Relaxed structures: Cmcm La3TaO7(110) on F-43m GaAs(111)B

2 cells of La3TaO7(110) on 8 of GaAs(111)B, with [001] along [10-1]; the film is strained by +3.1% and +2.7% in the plane and −2.3% along its normal. The learned potential PET-MAD placed the film on the substrate, for up to three pairs of terminations. DFT then relaxed up to 6 Å on each side of the interface, with the rest of the substrate held and the rest of the film rigid, and the same atoms of each slab alone.

The interface (56 As, 56 Ga, 36 La, 84 O and 12 Ta atoms), relaxed in r2SCAN+rVV10:
244
Lattice="7.9899 0 0 0 13.8389 0 0 0 53.76" pbc="T T F"
Ga 3.992 2.481 6.991
Ga 2.153 5.671 6.987
Ga 5.836 5.673 6.991
Ga 7.987 9.4 6.991
Ga 1.841 12.592 6.991
Ga 6.148 12.59 6.987
As 7.987 0.291 7.075
As 1.741 3.31 7.072
As 6.244 3.308 7.073
As 0 6.915 7.135
As 3.992 7.21 7.075
As 2.249 10.227 7.073
As 5.736 10.229 7.072
As 3.995 13.834 7.135
Ga 0.002 0.004 9.556
Ga 3.998 -0.001 9.63
Ga 1.993 3.455 9.553
Ga 5.999 3.454 9.556
Ga 0.003 6.918 9.63
Ga 3.997 6.924 9.556
Ga 2.004 10.374 9.556
Ga 5.988 10.374 9.553
As 1.993 1.155 10.42
As 6.001 1.155 10.421
As 0.002 4.604 10.42
As 3.996 4.611 10.41
As 2.006 8.074 10.421
As 5.988 8.075 10.42
As 0.001 11.53 10.41
As 3.997 11.524 10.42
Ga 1.998 1.153 12.857
Ga 5.992 1.153 12.857
Ga 0 4.613 12.857
Ga 3.995 4.613 12.857
Ga 1.998 8.073 12.857
Ga 5.992 8.073 12.857
Ga 0 11.532 12.857
Ga 3.995 11.532 12.857
As 0 2.307 13.672
As 3.995 2.307 13.672
As 1.998 5.766 13.672
As 5.992 5.766 13.672
As 0 9.226 13.672
As 3.995 9.226 13.672
As 1.998 12.686 13.672
As 5.992 12.686 13.672
Ga 0 2.307 16.119
Ga 3.995 2.307 16.119
Ga 1.998 5.766 16.119
Ga 5.992 5.766 16.119
Ga 0 9.226 16.119
Ga 3.995 9.226 16.119
Ga 1.998 12.686 16.119
Ga 5.992 12.686 16.119
As 0 0 16.934
As 3.995 0 16.934
As 1.998 3.46 16.934
As 5.992 3.46 16.934
As 0 6.919 16.934
As 3.995 6.919 16.934
As 1.998 10.379 16.934
As 5.992 10.379 16.934
Ga 0 0 19.381
Ga 3.995 0 19.381
Ga 1.998 3.46 19.381
Ga 5.992 3.46 19.381
Ga 0 6.919 19.381
Ga 3.995 6.919 19.381
Ga 1.998 10.379 19.381
Ga 5.992 10.379 19.381
As 1.998 1.153 20.196
As 5.992 1.153 20.196
As 0 4.613 20.196
As 3.995 4.613 20.196
As 1.998 8.073 20.196
As 5.992 8.073 20.196
As 0 11.532 20.196
As 3.995 11.532 20.196
Ga 1.998 1.153 22.643
Ga 5.992 1.153 22.643
Ga 0 4.613 22.643
Ga 3.995 4.613 22.643
Ga 1.998 8.073 22.643
Ga 5.992 8.073 22.643
Ga 0 11.532 22.643
Ga 3.995 11.532 22.643
As 0.023 2.31 23.421
As 3.99 2.305 23.437
As 3.994 9.215 23.447
As 5.981 12.687 23.441
As 1.993 5.764 23.505
As 5.988 5.758 23.454
As 0.001 9.224 23.476
As 1.998 12.69 23.457
Ga 0.16 2.229 25.84
Ga 3.925 2.285 25.87
Ga 5.961 5.832 25.886
Ga 4.016 9.33 25.883
Ga 0.009 9.383 25.931
Ga 5.931 12.622 25.874
Ga 1.967 12.723 25.902
Ga 2.095 5.676 25.975
As 6.054 3.404 26.511
As 0.003 6.949 26.677
As 3.98 0.038 26.835
As 2.027 10.457 26.832
As 7.89 13.806 26.756
As 4.03 6.958 26.851
As 5.985 10.381 26.878
As 2.054 3.429 26.967
Ga 6.256 2.495 28.68
La 1.636 0.833 29.047
Ga 7.307 7.138 28.972
La 2.289 8.383 29.098
La 4.482 11.86 29.248
La 4.117 4.977 29.375
O 7.794 2.205 29.541
O 4.747 2.734 29.688
O 0.049 8.612 29.697
O 6.318 5.974 29.945
O 2.227 6.106 29.876
O 3.9 9.757 29.862
O 2.296 12.683 30
O 6.434 12.415 30.239
O 1.984 1.124 31.42
La 0.226 3.067 31.709
O 4.291 6.409 31.65
O 2.083 8.079 31.691
La 0.135 9.972 31.727
O 4.297 13.326 31.705
O 2.583 4.159 31.793
La 4.287 2.143 31.946
Ta 2.186 6.119 31.903
Ta 2.245 12.924 31.973
Ta 6.216 13.013 32.039
O 6.547 1.079 32.071
O 0.273 5.786 32.14
Ta 6.167 6.1 32.06
O 6.574 7.993 32.143
La 4.338 9.183 32.053
O 6.045 4.116 32.19
O 0.316 12.745 32.274
O 2.472 11.046 32.352
O 6.038 10.941 32.453
O 2.448 6.232 33.833
O 2.501 13.41 33.844
O 0.334 2.78 33.972
O 6.033 6.148 33.983
O 0.312 9.642 33.985
O 6.06 13.098 34.031
O 4.217 2.527 34.22
O 4.19 9.391 34.333
La 0.24 0.388 34.533
La 0.24 7.307 34.533
La 2.241 3.857 34.962
La 6.238 3.85 34.967
La 2.241 10.777 34.962
La 6.238 10.77 34.967
La 4.239 0.404 35.395
La 4.239 7.324 35.395
O 0.247 5.194 35.59
O 0.247 12.114 35.59
O 4.249 4.997 35.874
O 4.249 11.916 35.874
O 6.459 1.343 36.076
O 2.001 1.352 36.078
O 2.001 8.272 36.078
O 6.459 8.263 36.076
O 2.031 3.66 37.649
O 6.476 3.653 37.644
O 2.031 10.579 37.649
O 6.476 10.573 37.644
O 4.239 1.918 37.666
O 4.239 8.838 37.666
La 0.245 5.586 37.874
La 0.245 12.505 37.874
Ta 2.243 1.693 38.013
Ta 6.238 1.691 38.014
Ta 2.243 8.613 38.013
Ta 6.238 8.611 38.014
La 4.243 4.72 38.153
La 4.243 11.64 38.153
O 0.243 1.451 38.356
O 2.458 6.645 38.372
O 5.999 6.651 38.377
O 0.243 8.37 38.356
O 2.458 13.565 38.372
O 5.999 13.57 38.377
O 2.476 2.032 39.948
O 6.011 2.051 39.946
O 2.476 8.951 39.948
O 6.011 8.97 39.946
O 0.241 5.308 40.154
O 0.241 12.227 40.154
O 4.239 5.112 40.437
O 4.239 12.031 40.437
La 0.24 2.984 40.635
La 0.24 9.903 40.635
La 6.238 6.447 41.069
La 2.241 6.454 41.064
La 2.241 13.373 41.064
La 6.238 13.366 41.069
La 4.239 3.001 41.497
La 4.239 9.92 41.497
O 0.247 0.871 41.692
O 0.247 7.791 41.692
O 4.296 0.607 42.021
O 4.296 7.527 42.021
O 6.43 3.981 42.114
O 2.1 4.211 42.084
O 6.43 10.9 42.114
O 2.1 11.13 42.084
O 4.29 4.55 43.839
O 4.29 11.469 43.839
O 2.596 2.225 43.904
O 6.591 6.164 43.88
O 2.596 9.144 43.904
O 6.591 13.083 43.88
La 0.293 1.263 43.992
Ta 6.282 4.24 44.033
La 0.293 8.182 43.992
Ta 6.282 11.16 44.033
Ta 2.339 4.112 44.075
O 1.831 6.197 44.138
Ta 2.339 11.031 44.075
O 1.831 13.117 44.138
O 0.29 3.828 44.203
O 0.29 10.747 44.203
La 4.152 0.288 44.366
O 5.971 2.277 44.366
La 4.152 7.208 44.366
O 5.971 9.197 44.366
O 2.3 4.288 45.965
O 6.398 4.4 46.049
O 2.3 11.208 45.965
O 6.398 11.32 46.049
La 0.428 5.545 46.166
La 0.428 12.464 46.166
O 7.872 0.833 46.309
O 7.872 7.752 46.309
O 4.459 0.878 46.494
O 4.459 7.798 46.494
La 6.05 2.144 46.802
La 6.05 9.063 46.802

The strained slab of Cmcm La3TaO7(110) alone (36 La, 84 O and 12 Ta atoms), relaxed in r2SCAN+rVV10:
132
Lattice="7.9899 0 0 0 13.8389 0 0 0 30.72" pbc="T T F"
La 2.049 1.199 6.562
La 2.051 8.121 6.56
O 0.445 2.471 6.854
O 0.446 9.392 6.853
O 3.89 2.513 7.032
O 3.892 9.436 7.032
La 4.385 4.72 7.196
La 4.389 11.642 7.194
O 2.394 5.887 7.31
O 2.395 12.803 7.312
O 6.295 5.901 7.422
O 6.296 12.828 7.421
O 1.98 1.071 8.984
La 0.169 3.052 9.004
O 1.98 7.991 8.982
La 0.17 9.97 9.004
O 4.292 6.429 9.161
O 4.292 13.347 9.162
O 5.862 4.054 9.317
Ta 2.264 6.021 9.335
Ta 6.31 6.125 9.314
O 5.862 10.975 9.312
Ta 2.265 12.938 9.336
Ta 6.312 13.045 9.314
La 4.308 2.067 9.355
O 2.616 4.107 9.432
La 4.308 8.988 9.354
O 2.615 11.025 9.437
O 6.607 1.097 9.467
O 0.304 5.704 9.537
O 6.606 8.016 9.464
O 0.305 12.623 9.537
O 2.444 6.276 11.25
O 6.097 6.061 11.312
O 6.098 12.98 11.312
O 2.445 13.195 11.251
O 0.311 2.737 11.353
O 0.31 9.656 11.353
O 4.222 2.444 11.625
O 4.223 9.363 11.625
La 0.244 0.346 11.881
La 0.244 7.265 11.881
La 2.245 3.816 12.31
La 6.242 3.809 12.315
La 2.245 10.735 12.31
La 6.242 10.728 12.315
La 4.243 0.363 12.743
La 4.243 7.282 12.743
O 0.252 5.153 12.938
O 0.252 12.072 12.938
O 4.253 4.955 13.223
O 4.253 11.875 13.223
O 2.006 1.311 13.427
O 6.463 1.302 13.425
O 2.006 8.23 13.427
O 6.463 8.221 13.425
O 4.243 1.877 15.014
O 2.035 3.618 14.997
O 6.48 3.612 14.992
O 4.243 8.796 15.014
O 2.035 10.538 14.997
O 6.48 10.531 14.992
La 0.249 5.544 15.223
La 0.249 12.464 15.223
Ta 6.242 1.65 15.362
Ta 2.247 1.651 15.361
Ta 2.247 8.571 15.361
Ta 6.242 8.569 15.362
La 4.247 4.679 15.502
La 4.247 11.598 15.502
O 0.247 1.409 15.704
O 2.462 6.604 15.72
O 6.003 6.609 15.725
O 0.247 8.329 15.704
O 2.462 13.523 15.72
O 6.003 13.529 15.725
O 2.48 1.99 17.297
O 6.015 2.009 17.295
O 2.48 8.91 17.297
O 6.015 8.929 17.295
O 0.245 5.266 17.503
O 0.245 12.186 17.503
O 4.243 5.07 17.785
O 4.243 11.989 17.785
La 0.244 2.942 17.983
La 0.244 9.862 17.983
La 2.245 6.412 18.412
La 6.242 6.405 18.418
La 2.245 13.332 18.412
La 6.242 13.324 18.418
La 4.243 2.959 18.845
La 4.243 9.879 18.845
O 0.252 0.83 19.041
O 0.252 7.749 19.041
O 4.3 0.566 19.37
O 2.104 4.169 19.432
O 4.3 7.485 19.37
O 2.104 11.089 19.432
O 6.434 3.939 19.463
O 6.434 10.859 19.463
O 4.295 4.508 21.188
O 6.596 6.122 21.229
O 4.295 11.428 21.188
O 6.596 13.042 21.229
La 0.297 1.221 21.34
O 2.6 2.183 21.252
La 0.297 8.141 21.34
O 2.6 9.103 21.252
Ta 2.343 4.07 21.423
Ta 6.286 4.199 21.382
Ta 2.343 10.99 21.423
Ta 6.286 11.118 21.382
O 1.835 6.156 21.486
O 1.835 13.075 21.486
O 0.294 3.786 21.552
O 0.294 10.706 21.552
La 4.156 0.247 21.714
O 5.975 2.236 21.714
La 4.156 7.166 21.714
O 5.975 9.155 21.714
O 2.305 4.247 23.314
O 2.305 11.166 23.314
O 6.402 4.359 23.398
O 6.402 11.278 23.398
La 0.432 5.503 23.514
La 0.432 12.422 23.514
O 7.876 0.791 23.658
O 7.876 7.711 23.658
O 4.463 0.837 23.843
O 4.463 7.756 23.843
La 6.054 2.102 24.151
La 6.054 9.021 24.151

The interface (56 As, 56 Ga, 36 La, 84 O and 12 Ta atoms), relaxed in r2SCAN+rVV10:
244
Lattice="7.9899 0 0 0 13.8389 0 0 0 56" pbc="T T F"
Ga 3.992 2.481 7.435
Ga 2.153 5.671 7.431
Ga 5.836 5.673 7.436
Ga 7.987 9.4 7.435
Ga 1.841 12.592 7.436
Ga 6.148 12.59 7.431
As 7.987 0.291 7.519
As 1.741 3.31 7.516
As 6.244 3.308 7.517
As 3.992 7.21 7.519
As 2.249 10.227 7.517
As 5.736 10.229 7.516
As 0 6.915 7.579
As 3.995 13.834 7.579
Ga 0.002 0.004 10
Ga 1.993 3.455 9.997
Ga 5.999 3.454 10
Ga 3.997 6.924 10
Ga 2.004 10.374 10
Ga 5.988 10.374 9.997
Ga 3.998 -0.001 10.075
Ga 0.003 6.918 10.075
As 1.993 1.155 10.864
As 6.001 1.155 10.866
As 0.002 4.604 10.864
As 3.996 4.611 10.854
As 2.006 8.074 10.866
As 5.988 8.075 10.864
As 0.001 11.53 10.854
As 3.997 11.524 10.864
Ga 1.998 1.153 13.301
Ga 5.992 1.153 13.301
Ga 0 4.613 13.301
Ga 3.995 4.613 13.301
Ga 1.998 8.073 13.301
Ga 5.992 8.073 13.301
Ga 0 11.532 13.301
Ga 3.995 11.532 13.301
As 0 2.307 14.117
As 3.995 2.307 14.117
As 1.998 5.766 14.117
As 5.992 5.766 14.117
As 0 9.226 14.117
As 3.995 9.226 14.117
As 1.998 12.686 14.117
As 5.992 12.686 14.117
Ga 0 2.307 16.563
Ga 3.995 2.307 16.563
Ga 1.998 5.766 16.563
Ga 5.992 5.766 16.563
Ga 0 9.226 16.563
Ga 3.995 9.226 16.563
Ga 1.998 12.686 16.563
Ga 5.992 12.686 16.563
As 0 0 17.379
As 3.995 0 17.379
As 1.998 3.46 17.379
As 5.992 3.46 17.379
As 0 6.919 17.379
As 3.995 6.919 17.379
As 1.998 10.379 17.379
As 5.992 10.379 17.379
Ga 0 0 19.825
Ga 3.995 0 19.825
Ga 1.998 3.46 19.825
Ga 5.992 3.46 19.825
Ga 0 6.919 19.825
Ga 3.995 6.919 19.825
Ga 1.998 10.379 19.825
Ga 5.992 10.379 19.825
As 1.998 1.153 20.641
As 5.992 1.153 20.641
As 0 4.613 20.641
As 3.995 4.613 20.641
As 1.998 8.073 20.641
As 5.992 8.073 20.641
As 0 11.532 20.641
As 3.995 11.532 20.641
Ga 1.998 1.153 23.087
Ga 5.992 1.153 23.087
Ga 0 4.613 23.087
Ga 3.995 4.613 23.087
Ga 1.998 8.073 23.087
Ga 5.992 8.073 23.087
Ga 0 11.532 23.087
Ga 3.995 11.532 23.087
As 6.003 12.694 23.806
As 4.011 2.296 23.927
As 7.972 2.296 23.928
As 1.994 5.766 23.897
As 5.993 5.771 23.918
As 4.001 9.231 23.863
As 1.999 12.694 23.891
As 7.965 9.227 23.977
Ga 6.141 12.727 26.191
Ga 1.995 5.836 26.335
Ga 3.958 9.16 26.283
Ga 1.945 12.671 26.327
Ga 0.091 2.181 26.391
Ga 4.01 2.455 26.37
Ga 5.995 5.942 26.376
Ga 0.076 9.128 26.479
As 4.068 13.8 27.134
As 1.974 3.446 27.19
As 6.098 3.563 27.155
As 2.023 10.365 27.193
As 5.935 10.46 27.182
As 3.976 6.942 27.328
As 0.002 6.883 27.438
As 7.988 13.787 27.399
Ga 4.586 11.928 28.626
Ga 5.385 3.802 29.442
O 3.682 4.319 29.663
La 1.59 5.171 29.797
La 3.005 1.855 29.851
La 3.452 8.917 29.892
La 1.217 11.847 29.87
O 3.539 11.413 29.962
O 2.647 6.943 30.644
O 2.253 13.755 30.571
O 5.402 2.446 30.674
O 1.192 2.888 30.677
O 1.317 9.697 30.751
O 5.443 9.118 30.982
O 0.997 5.041 32.241
O 5.575 4.916 32.342
O 0.95 11.891 32.296
O 3.265 3.276 32.409
La 7.27 0.094 32.458
La 7.183 7.049 32.451
O 3.309 10.231 32.51
O 5.615 11.857 32.467
La 3.32 12.989 32.588
Ta 5.178 3.033 32.661
Ta 1.21 3.062 32.659
La 3.353 6.17 32.695
Ta 1.275 9.889 32.711
Ta 5.245 9.966 32.694
O 5.069 1.004 32.944
O 7.255 2.772 32.911
O 1.411 1.126 33.044
O 7.305 9.656 32.982
O 1.434 7.987 33.103
O 5.076 7.861 33.222
O 5.062 3.229 34.581
O 1.462 3.415 34.564
O 7.281 6.616 34.613
O 1.485 10.295 34.616
O 7.264 13.598 34.626
O 5.108 10.146 34.664
O 3.248 13.298 34.871
O 3.219 6.364 34.968
La 7.249 4.291 35.206
La 7.249 11.21 35.206
La 1.26 0.841 35.635
La 5.257 0.834 35.64
La 1.26 7.761 35.635
La 5.257 7.753 35.64
La 3.258 4.308 36.068
La 3.258 11.227 36.068
O 7.256 2.178 36.263
O 7.256 9.098 36.263
O 3.268 1.981 36.547
O 3.268 8.9 36.547
O 5.478 5.247 36.75
O 5.478 12.166 36.75
O 1.02 5.255 36.751
O 1.02 12.175 36.751
O 1.049 0.644 38.322
O 5.495 0.637 38.317
O 3.258 5.822 38.339
O 1.049 7.563 38.322
O 5.495 7.557 38.317
O 3.258 12.741 38.339
La 7.254 2.57 38.547
La 7.254 9.489 38.547
Ta 1.261 5.596 38.686
Ta 5.256 5.595 38.687
Ta 1.261 12.516 38.686
Ta 5.256 12.514 38.687
La 3.262 1.704 38.827
La 3.262 8.624 38.827
O 1.476 3.629 39.045
O 5.017 3.635 39.05
O 7.251 5.354 39.029
O 1.476 10.549 39.045
O 5.017 10.554 39.05
O 7.251 12.274 39.029
O 1.495 5.935 40.622
O 5.029 5.954 40.619
O 1.495 12.855 40.622
O 5.029 12.874 40.619
O 7.25 2.292 40.828
O 7.25 9.211 40.828
O 3.257 2.096 41.11
O 3.257 9.015 41.11
La 7.249 6.887 41.308
La 7.249 13.807 41.308
La 1.26 3.438 41.737
La 5.257 3.43 41.742
La 5.257 10.35 41.742
La 1.26 10.357 41.737
La 3.258 6.904 42.17
La 3.258 13.824 42.17
O 7.256 4.774 42.365
O 7.256 11.694 42.365
O 5.504 0.908 42.778
O 1.067 1.019 42.76
O 3.3 4.543 42.762
O 5.504 7.827 42.778
O 1.067 7.938 42.76
O 3.3 11.463 42.762
O 5.47 3.209 44.307
O 1.075 3.302 44.25
O 5.47 10.129 44.307
O 1.075 10.222 44.25
O 3.303 1.515 44.36
O 3.303 8.434 44.36
Ta 1.279 1.181 44.733
Ta 5.249 1.255 44.685
La 7.311 4.994 44.696
Ta 1.279 8.1 44.733
Ta 5.249 8.175 44.685
La 7.311 11.913 44.696
La 3.209 4.145 44.905
O 1.621 6.21 44.919
La 3.209 11.065 44.905
O 1.621 13.129 44.919
O 7.302 0.941 45.072
O 4.984 6.221 45.107
O 7.302 7.86 45.072
O 4.984 13.14 45.107
O 1.484 1.909 46.483
O 1.484 8.828 46.483
O 5.163 1.597 46.602
O 5.163 8.516 46.602
O 6.678 4.565 46.954
O 6.678 11.485 46.954
La 7.342 2.292 47.316
La 7.342 9.212 47.316
La 5.379 6.317 47.596
La 5.379 13.237 47.596
O 6.816 0.541 48.557
O 6.816 7.46 48.557

The strained slab of Cmcm La3TaO7(110) alone (36 La, 84 O and 12 Ta atoms), relaxed in r2SCAN+rVV10:
132
Lattice="7.9899 0 0 0 13.8389 0 0 0 33.6" pbc="T T F"
O 2.771 3.727 6.895
O 2.771 10.647 6.895
La 1.313 4.859 7.871
La 1.312 11.779 7.871
La 3.291 1.963 8.159
La 3.291 8.883 8.16
O 2.642 6.617 8.483
O 2.642 13.537 8.483
O 1.129 2.688 8.859
O 1.129 9.608 8.859
O 5.425 2.298 9.017
O 5.425 9.217 9.017
O 0.952 4.971 10.343
O 0.952 11.89 10.343
O 3.257 3.337 10.402
O 3.257 10.256 10.402
La 7.124 0.107 10.587
O 5.561 4.966 10.557
La 7.125 7.026 10.587
O 5.561 11.886 10.558
Ta 1.183 3.003 10.793
Ta 5.2 3.074 10.754
La 3.247 6.148 10.757
Ta 1.183 9.922 10.793
Ta 5.2 9.993 10.754
La 3.247 13.068 10.757
O 1.418 1.064 11.141
O 7.247 2.763 11.11
O 1.418 7.983 11.141
O 7.247 9.682 11.11
O 5.01 0.969 11.254
O 5.01 7.889 11.254
O 5.014 3.238 12.723
O 1.462 3.361 12.691
O 7.241 6.638 12.735
O 5.014 10.157 12.723
O 1.462 10.28 12.691
O 7.241 13.558 12.735
O 3.163 6.36 13.039
O 3.163 13.279 13.039
La 7.2 4.28 13.32
La 7.2 11.199 13.32
La 1.212 0.83 13.749
La 1.212 7.75 13.749
La 5.209 0.823 13.754
La 5.209 7.742 13.754
La 3.21 4.297 14.182
La 3.21 11.216 14.182
O 7.208 2.167 14.377
O 7.208 9.087 14.377
O 3.219 1.97 14.661
O 3.219 8.889 14.661
O 0.972 5.245 14.865
O 5.429 5.236 14.864
O 0.972 12.164 14.865
O 5.429 12.155 14.864
O 1.001 0.633 16.436
O 5.446 0.626 16.431
O 5.446 7.546 16.431
O 1.001 7.552 16.436
O 3.209 5.811 16.453
O 3.209 12.73 16.453
La 7.206 2.559 16.661
La 7.206 9.478 16.661
Ta 1.213 5.585 16.8
Ta 5.208 5.584 16.801
Ta 1.213 12.505 16.8
Ta 5.208 12.503 16.801
La 3.213 1.693 16.94
La 3.213 8.613 16.94
O 7.203 5.343 17.143
O 7.203 12.263 17.143
O 1.428 3.618 17.159
O 4.969 3.624 17.164
O 1.428 10.538 17.159
O 4.969 10.543 17.164
O 1.447 5.924 18.736
O 4.981 5.943 18.733
O 1.447 12.844 18.736
O 4.981 12.863 18.733
O 7.202 2.281 18.941
O 7.202 9.2 18.941
O 3.209 2.085 19.224
O 3.209 9.004 19.224
La 7.2 6.876 19.422
La 7.2 13.796 19.422
La 1.212 3.426 19.851
La 5.209 3.419 19.856
La 1.212 10.346 19.851
La 5.209 10.339 19.856
La 3.21 6.893 20.284
La 3.21 13.813 20.284
O 7.208 4.763 20.479
O 7.208 11.683 20.479
O 5.455 0.897 20.892
O 1.019 1.008 20.874
O 3.252 4.532 20.876
O 5.455 7.816 20.892
O 1.019 7.927 20.874
O 3.252 11.452 20.876
O 5.421 3.199 22.421
O 1.027 3.292 22.364
O 5.421 10.118 22.421
O 1.027 10.211 22.364
O 3.255 1.504 22.474
O 3.255 8.423 22.474
Ta 1.23 1.17 22.846
Ta 5.201 1.244 22.799
La 7.263 4.983 22.81
Ta 1.23 8.089 22.846
Ta 5.201 8.164 22.799
La 7.263 11.902 22.81
La 3.161 4.134 23.019
O 1.573 6.199 23.033
La 3.161 11.054 23.019
O 1.573 13.118 23.033
O 7.253 0.93 23.186
O 4.935 6.21 23.221
O 7.253 7.849 23.186
O 4.935 13.129 23.221
O 1.436 1.897 24.597
O 1.436 8.817 24.597
O 5.115 1.586 24.716
O 5.115 8.505 24.716
O 6.63 4.554 25.067
O 6.63 11.473 25.067
La 7.293 2.281 25.43
La 7.293 9.201 25.43
La 5.331 6.306 25.71
La 5.331 13.226 25.71
O 6.768 0.53 26.671
O 6.768 7.449 26.671

The interface (56 As, 56 Ga, 36 La, 84 O and 12 Ta atoms), relaxed in r2SCAN+rVV10:
244
Lattice="7.9899 0 0 0 13.8389 0 0 0 56" pbc="T T F"
Ga 3.992 2.481 7.123
Ga 2.153 5.671 7.119
Ga 5.836 5.673 7.123
Ga 7.987 9.4 7.123
Ga 1.841 12.592 7.123
Ga 6.148 12.59 7.119
As 7.987 0.291 7.207
As 1.741 3.31 7.204
As 6.244 3.308 7.205
As 3.992 7.21 7.207
As 2.249 10.227 7.205
As 5.736 10.229 7.204
As 0 6.915 7.267
As 3.995 13.834 7.267
Ga 0.002 0.004 9.688
Ga 1.993 3.455 9.685
Ga 5.999 3.454 9.688
Ga 3.997 6.924 9.688
Ga 2.004 10.374 9.688
Ga 5.988 10.374 9.685
Ga 3.998 -0.001 9.762
Ga 0.003 6.918 9.762
As 3.996 4.611 10.542
As 0.001 11.53 10.542
As 1.993 1.155 10.552
As 6.001 1.155 10.553
As 0.002 4.604 10.552
As 2.006 8.074 10.553
As 5.988 8.075 10.552
As 3.997 11.524 10.552
Ga 1.998 1.153 12.989
Ga 5.992 1.153 12.989
Ga 0 4.613 12.989
Ga 3.995 4.613 12.989
Ga 1.998 8.073 12.989
Ga 5.992 8.073 12.989
Ga 0 11.532 12.989
Ga 3.995 11.532 12.989
As 0 2.307 13.805
As 3.995 2.307 13.805
As 1.998 5.766 13.805
As 5.992 5.766 13.805
As 0 9.226 13.805
As 3.995 9.226 13.805
As 1.998 12.686 13.805
As 5.992 12.686 13.805
Ga 0 2.307 16.251
Ga 3.995 2.307 16.251
Ga 1.998 5.766 16.251
Ga 5.992 5.766 16.251
Ga 0 9.226 16.251
Ga 3.995 9.226 16.251
Ga 1.998 12.686 16.251
Ga 5.992 12.686 16.251
As 0 0 17.066
As 3.995 0 17.066
As 1.998 3.46 17.066
As 5.992 3.46 17.066
As 0 6.919 17.066
As 3.995 6.919 17.066
As 1.998 10.379 17.066
As 5.992 10.379 17.066
Ga 0 0 19.513
Ga 3.995 0 19.513
Ga 1.998 3.46 19.513
Ga 5.992 3.46 19.513
Ga 0 6.919 19.513
Ga 3.995 6.919 19.513
Ga 1.998 10.379 19.513
Ga 5.992 10.379 19.513
As 1.998 1.153 20.328
As 5.992 1.153 20.328
As 0 4.613 20.328
As 3.995 4.613 20.328
As 1.998 8.073 20.328
As 5.992 8.073 20.328
As 0 11.532 20.328
As 3.995 11.532 20.328
Ga 1.998 1.153 22.775
Ga 5.992 1.153 22.775
Ga 0 4.613 22.775
Ga 3.995 4.613 22.775
Ga 1.998 8.073 22.775
Ga 5.992 8.073 22.775
Ga 0 11.532 22.775
Ga 3.995 11.532 22.775
As 3.977 2.3 23.602
As 7.989 2.318 23.621
As 2.011 5.759 23.583
As 5.995 5.774 23.551
As -0.001 9.237 23.62
As 3.977 9.22 23.602
As 2.011 12.679 23.583
As 5.995 12.693 23.551
Ga 2.116 5.692 26.024
Ga 6.009 5.939 25.972
Ga 2.114 12.611 26.023
Ga 6.008 12.858 25.972
Ga 3.805 2.192 26.059
Ga 0.171 2.288 26.089
Ga 3.805 9.111 26.06
Ga 0.171 9.206 26.088
As 5.911 3.445 26.548
As 5.913 10.364 26.548
As 0.136 6.876 26.869
As 0.136 13.798 26.867
As 2.027 3.492 27.137
As 4.012 6.888 27.065
As 2.026 10.41 27.136
As 4.01 13.808 27.065
Ga 5.936 4.115 28.79
Ga 5.941 11.033 28.791
La 6.333 1.004 29.175
La 6.335 7.924 29.177
O 6.422 5.684 29.436
O 6.427 12.604 29.434
La 0.673 5.244 29.77
La 0.677 12.168 29.771
O 7.073 3.197 29.933
O 7.08 10.117 29.935
O 0.35 0.387 30.67
O 0.35 7.303 30.668
O 5.171 1.04 31.058
O 5.17 7.96 31.058
O 0.682 4.993 32.061
O 0.683 11.915 32.062
O 2.773 6.704 32.3
O 2.773 13.625 32.3
La 6.629 2.985 32.375
O 4.981 5.055 32.393
La 6.629 9.907 32.375
O 4.98 11.975 32.393
Ta 4.646 0.035 32.64
Ta 0.743 0.125 32.606
Ta 0.743 7.043 32.604
Ta 4.646 6.954 32.639
La 2.83 3.749 32.673
La 2.831 10.666 32.672
O 0.984 2.042 32.924
O 0.984 8.96 32.923
O 6.809 0.235 33.024
O 6.81 7.154 33.023
O 4.498 2.144 33.23
O 4.499 9.064 33.23
O 1.001 6.664 34.513
O 1.002 13.585 34.514
O 6.817 3.422 34.618
O 4.539 6.788 34.583
O 6.818 10.342 34.617
O 4.539 13.706 34.583
O 2.698 3.709 34.851
O 2.697 10.629 34.85
La 6.742 5.776 35.183
La 6.742 12.696 35.183
La 0.753 2.307 35.612
La 4.75 2.314 35.617
La 0.753 9.226 35.612
La 4.75 9.233 35.617
La 2.751 5.759 36.044
La 2.751 12.679 36.044
O 6.749 0.969 36.24
O 6.749 7.889 36.24
O 2.761 1.167 36.524
O 2.761 8.086 36.524
O 0.513 4.812 36.728
O 4.971 4.82 36.726
O 0.513 11.731 36.728
O 4.971 11.74 36.726
O 0.543 2.504 38.299
O 4.988 2.51 38.294
O 2.751 4.246 38.316
O 0.543 9.423 38.299
O 4.988 9.43 38.294
O 2.751 11.165 38.316
La 6.747 0.578 38.524
La 6.747 7.497 38.524
Ta 0.755 4.471 38.663
Ta 4.75 4.472 38.663
Ta 0.755 11.39 38.663
Ta 4.75 11.392 38.663
La 2.755 1.443 38.803
La 2.755 8.363 38.803
O 6.744 4.713 39.006
O 0.97 6.438 39.022
O 4.511 6.432 39.027
O 6.744 11.632 39.006
O 0.97 13.357 39.022
O 4.511 13.352 39.027
O 0.988 4.132 40.598
O 4.523 4.113 40.596
O 4.523 11.032 40.596
O 0.988 11.051 40.598
O 6.743 0.856 40.804
O 6.743 7.775 40.804
O 2.751 1.052 41.087
O 2.751 7.971 41.087
La 6.742 3.18 41.285
La 6.742 10.099 41.285
La 0.753 6.63 41.714
La 4.75 6.637 41.719
La 0.753 13.549 41.714
La 4.75 13.556 41.719
La 2.751 3.163 42.147
La 2.751 10.082 42.147
O 6.749 5.293 42.342
O 6.749 12.212 42.342
O 0.557 2.125 42.725
O 2.819 5.528 42.679
O 0.557 9.045 42.725
O 2.819 12.447 42.679
O 4.995 2.253 42.763
O 4.995 9.172 42.763
O 0.487 6.817 44.22
O 0.487 13.737 44.22
O 2.818 1.735 44.283
O 2.818 8.654 44.283
O 5.046 6.906 44.37
O 5.046 13.825 44.37
La 6.803 5.131 44.563
La 6.803 12.05 44.563
Ta 4.732 1.93 44.678
Ta 0.652 1.993 44.688
Ta 4.732 8.85 44.678
Ta 0.652 8.913 44.688
O 1.038 3.895 44.839
O 1.038 10.815 44.839
La 2.682 5.863 44.928
La 2.682 12.783 44.928
O 6.77 2.379 44.965
O 6.77 9.299 44.965
O 4.573 3.952 45.09
O 4.573 10.872 45.09
O 1.166 1.274 46.416
O 1.166 8.193 46.416
O 4.377 1.689 46.605
O 4.377 8.609 46.605
O 3.314 5.709 47.279
O 3.314 12.629 47.279
La 4.545 3.874 47.595
La 4.545 10.794 47.595
La 2.672 0.925 47.995
La 2.672 7.845 47.995
O 3.338 2.795 48.93
O 3.338 9.715 48.93
